Relaxed structures: Cu2Ga2STe3

Biaxial strain was applied to Cu2Ga2STe3 in the (001) plane. Positive strain is tensile. Indices refer to the conventional cell of the ordered crystal (C2). On the tetragonal axes of the simpler crystal in which Cu and Ga aren't told apart, (001) is of the type {101}. The atoms and the rest of the lattice relaxed, so that the only stress is the imposed one.

Cu2Ga2STe3 (C2), relaxed in N12 (VASP):
{"group": "C2", "cell": {"a": 12.869, "b": 5.85, "c": 5.821, "beta": 116.08}, "sites": [["Cu", "4c", 0.113, 0.0003, 0.8349], ["Ga", "4c", 0.1195, 0.4553, 0.3866], ["S", "2b", 0, 0.2281, 0.5], ["Te", "2a", 0, 0.7298, 0], ["Te", "4c", 0.2496, 0.7218, 0.7656]]}

Cu2Ga2STe3 (C2), -1% biaxial strain in the (001) plane, relaxed in HSE06 (our DFT code):
{"group": "C2", "cell": {"a": 12.817, "b": 5.851, "c": 5.922, "beta": 115.98}, "sites": [["Cu", "4c", 0.1135, 0.0015, 0.837], ["Ga", "4c", 0.1193, 0.4567, 0.386], ["S", "2b", 0, 0.2299, 0.5], ["Te", "2a", 0, 0.7251, 0], ["Te", "4c", 0.2495, 0.7206, 0.7606]]}

Cu2Ga2STe3 (C2), -1% biaxial strain in the (001) plane, relaxed in PBEsol (our DFT code):
{"group": "C2", "cell": {"a": 12.744, "b": 5.757, "c": 5.852, "beta": 115.96}, "sites": [["Cu", "4c", 0.1129, 0.0021, 0.8348], ["Ga", "4c", 0.1194, 0.4557, 0.3863], ["S", "2b", 0, 0.2206, 0.5], ["Te", "2a", 0, 0.7345, 0], ["Te", "4c", 0.2496, 0.7209, 0.7686]]}

Cu2Ga2STe3 (C2), -1% biaxial strain in the (001) plane, relaxed in r2SCAN (our DFT code):
{"group": "C2", "cell": {"a": 12.816, "b": 5.807, "c": 5.894, "beta": 116.05}, "sites": [["Cu", "4c", 0.1133, 0.0015, 0.8357], ["Ga", "4c", 0.1193, 0.456, 0.3863], ["S", "2b", 0, 0.2246, 0.5], ["Te", "2a", 0, 0.7307, 0], ["Te", "4c", 0.2496, 0.7212, 0.7647]]}

Cu2Ga2STe3 (C2), -1% biaxial strain in the (001) plane, relaxed in N12 (VASP):
{"group": "C2", "cell": {"a": 12.74, "b": 5.791, "c": 5.868, "beta": 115.95}, "sites": [["Cu", "4c", 0.1131, 0.0016, 0.8345], ["Ga", "4c", 0.1194, 0.456, 0.386], ["S", "2b", 0, 0.227, 0.5], ["Te", "2a", 0, 0.73, 0], ["Te", "4c", 0.2496, 0.7202, 0.7653]]}

Cu2Ga2STe3 (C2), -1% biaxial strain in the (001) plane, relaxed in r2SCAN+SOC (our DFT code):
{"group": "C2", "cell": {"a": 12.822, "b": 5.807, "c": 5.896, "beta": 116.05}, "sites": [["Cu", "4c", 0.1133, 0.0016, 0.8356], ["Ga", "4c", 0.1192, 0.4559, 0.3862], ["S", "2b", 0, 0.2244, 0.5], ["Te", "2a", 0, 0.7309, 0], ["Te", "4c", 0.2497, 0.7211, 0.7647]]}

Cu2Ga2STe3 (C2), +1% biaxial strain in the (001) plane, relaxed in HSE06 (our DFT code):
{"group": "C2", "cell": {"a": 13.076, "b": 5.969, "c": 5.83, "beta": 116.22}, "sites": [["Cu", "4c", 0.1132, 0.9984, 0.8362], ["Ga", "4c", 0.1197, 0.4558, 0.3874], ["S", "2b", 0, 0.2332, 0.5], ["Te", "2a", 0, 0.7249, 0], ["Te", "4c", 0.25, 0.7231, 0.7617]]}

Cu2Ga2STe3 (C2), +1% biaxial strain in the (001) plane, relaxed in PBEsol (our DFT code):
{"group": "C2", "cell": {"a": 13.001, "b": 5.874, "c": 5.754, "beta": 116.21}, "sites": [["Cu", "4c", 0.1128, 0.9992, 0.835], ["Ga", "4c", 0.1196, 0.4544, 0.3875], ["S", "2b", 0, 0.2226, 0.5], ["Te", "2a", 0, 0.7349, 0], ["Te", "4c", 0.2497, 0.724, 0.7694]]}

Cu2Ga2STe3 (C2), +1% biaxial strain in the (001) plane, relaxed in r2SCAN (our DFT code):
{"group": "C2", "cell": {"a": 13.075, "b": 5.924, "c": 5.801, "beta": 116.29}, "sites": [["Cu", "4c", 0.113, 0.9988, 0.8358], ["Ga", "4c", 0.1196, 0.4548, 0.3876], ["S", "2b", 0, 0.2269, 0.5], ["Te", "2a", 0, 0.7306, 0], ["Te", "4c", 0.2498, 0.724, 0.7655]]}

Cu2Ga2STe3 (C2), +1% biaxial strain in the (001) plane, relaxed in N12 (VASP):
{"group": "C2", "cell": {"a": 12.998, "b": 5.908, "c": 5.775, "beta": 116.19}, "sites": [["Cu", "4c", 0.1129, 0.9992, 0.8354], ["Ga", "4c", 0.1197, 0.4545, 0.3874], ["S", "2b", 0, 0.229, 0.5], ["Te", "2a", 0, 0.7294, 0], ["Te", "4c", 0.2496, 0.7234, 0.7659]]}

Cu2Ga2STe3 (C2), +1% biaxial strain in the (001) plane, relaxed in r2SCAN+SOC (our DFT code):
{"group": "C2", "cell": {"a": 13.08, "b": 5.924, "c": 5.804, "beta": 116.3}, "sites": [["Cu", "4c", 0.1131, 0.9988, 0.8358], ["Ga", "4c", 0.1195, 0.4547, 0.3877], ["S", "2b", 0, 0.2265, 0.5], ["Te", "2a", 0, 0.7308, 0], ["Te", "4c", 0.2498, 0.7241, 0.7655]]}

Cu2Ga2STe3 (C2), +2% biaxial strain in the (001) plane, relaxed in HSE06 (our DFT code):
{"group": "C2", "cell": {"a": 13.143, "b": 6.028, "c": 5.785, "beta": 115.77}, "sites": [["Cu", "4c", 0.113, 0.003, 0.3902], ["Ga", "4c", 0.1199, 0.5446, 0.8519], ["S", "2b", 0, 0.7652, 0.5], ["Te", "2a", 0, 0.2753, 0], ["Te", "4c", 0.2498, 0.7758, 0.2617]]}

Cu2Ga2STe3 (C2), +2% biaxial strain in the (001) plane, relaxed in PBEsol (our DFT code):
{"group": "C2", "cell": {"a": 13.031, "b": 5.932, "c": 5.704, "beta": 115.4}, "sites": [["Cu", "4c", 0.1127, 0.0021, 0.3904], ["Ga", "4c", 0.1197, 0.5462, 0.8515], ["S", "2b", 0, 0.7765, 0.5], ["Te", "2a", 0, 0.2649, 0], ["Te", "4c", 0.2497, 0.2747, 0.7295]]}

Cu2Ga2STe3 (C2), +2% biaxial strain in the (001) plane, relaxed in r2SCAN (our DFT code):
{"group": "C2", "cell": {"a": 13.106, "b": 5.983, "c": 5.755, "beta": 115.5}, "sites": [["Cu", "4c", 0.1129, 0.0025, 0.3902], ["Ga", "4c", 0.1197, 0.5457, 0.8514], ["S", "2b", 0, 0.7719, 0.5], ["Te", "2a", 0, 0.2694, 0], ["Te", "4c", 0.2499, 0.2749, 0.7339]]}

Cu2Ga2STe3 (C2), +2% biaxial strain in the (001) plane, relaxed in N12 (VASP):
{"group": "C2", "cell": {"a": 13.053, "b": 5.967, "c": 5.729, "beta": 115.62}, "sites": [["Cu", "4c", 0.1128, 0.002, 0.3904], ["Ga", "4c", 0.1198, 0.5459, 0.8517], ["S", "2b", 0, 0.7698, 0.5], ["Te", "2a", 0, 0.2707, 0], ["Te", "4c", 0.2497, 0.2756, 0.7331]]}

Cu2Ga2STe3 (C2), +2% biaxial strain in the (001) plane, relaxed in r2SCAN+SOC (our DFT code):
{"group": "C2", "cell": {"a": 13.11, "b": 5.983, "c": 5.757, "beta": 115.5}, "sites": [["Cu", "4c", 0.1129, 0.0025, 0.3903], ["Ga", "4c", 0.1196, 0.5458, 0.8511], ["S", "2b", 0, 0.7723, 0.5], ["Te", "2a", 0, 0.2691, 0], ["Te", "4c", 0.25, 0.2748, 0.7339]]}

Cu2Ga2STe3 (C2), +2% biaxial strain in the (001) plane, other dimensions held, relaxed in HSE06 (our DFT code):
{"group": "C2", "cell": {"a": 13.203, "b": 6.028, "c": 5.9, "beta": 116.53}, "sites": [["Cu", "4c", 0.1137, 0.0019, 0.3908], ["Ga", "4c", 0.1195, 0.5443, 0.8518], ["S", "2b", 0, 0.7656, 0.5], ["Te", "2a", 0, 0.2763, 0], ["Te", "4c", 0.2499, 0.7766, 0.2598]]}

Cu2Ga2STe3 (C2), +2% biaxial strain in the (001) plane, other dimensions held, relaxed in PBEsol (our DFT code):
{"group": "C2", "cell": {"a": 13.091, "b": 5.932, "c": 5.825, "beta": 116.21}, "sites": [["Cu", "4c", 0.113, 0.0011, 0.3905], ["Ga", "4c", 0.1195, 0.5458, 0.8517], ["S", "2b", 0, 0.7775, 0.5], ["Te", "2a", 0, 0.2653, 0], ["Te", "4c", 0.2497, 0.2755, 0.7308]]}

Cu2Ga2STe3 (C2), +2% biaxial strain in the (001) plane, other dimensions held, relaxed in r2SCAN (our DFT code):
{"group": "C2", "cell": {"a": 13.162, "b": 5.983, "c": 5.871, "beta": 116.26}, "sites": [["Cu", "4c", 0.1133, 0.0015, 0.3906], ["Ga", "4c", 0.1195, 0.5454, 0.8514], ["S", "2b", 0, 0.7726, 0.5], ["Te", "2a", 0, 0.27, 0], ["Te", "4c", 0.2499, 0.2756, 0.7353]]}

Cu2Ga2STe3 (C2), +2% biaxial strain in the (001) plane, other dimensions held, relaxed in N12 (VASP):
{"group": "C2", "cell": {"a": 13.109, "b": 5.967, "c": 5.844, "beta": 116.38}, "sites": [["Cu", "4c", 0.1134, 0.0011, 0.3911], ["Ga", "4c", 0.1195, 0.5455, 0.8516], ["S", "2b", 0, 0.7703, 0.5], ["Te", "2a", 0, 0.2713, 0], ["Te", "4c", 0.2498, 0.2763, 0.7349]]}

Cu2Ga2STe3 (C2), +2% biaxial strain in the (001) plane, other dimensions held, relaxed in r2SCAN+SOC (our DFT code):
{"group": "C2", "cell": {"a": 13.167, "b": 5.983, "c": 5.872, "beta": 116.25}, "sites": [["Cu", "4c", 0.1134, 0.0014, 0.3907], ["Ga", "4c", 0.1194, 0.5454, 0.8512], ["S", "2b", 0, 0.773, 0.5], ["Te", "2a", 0, 0.2697, 0], ["Te", "4c", 0.2499, 0.2755, 0.7352]]}
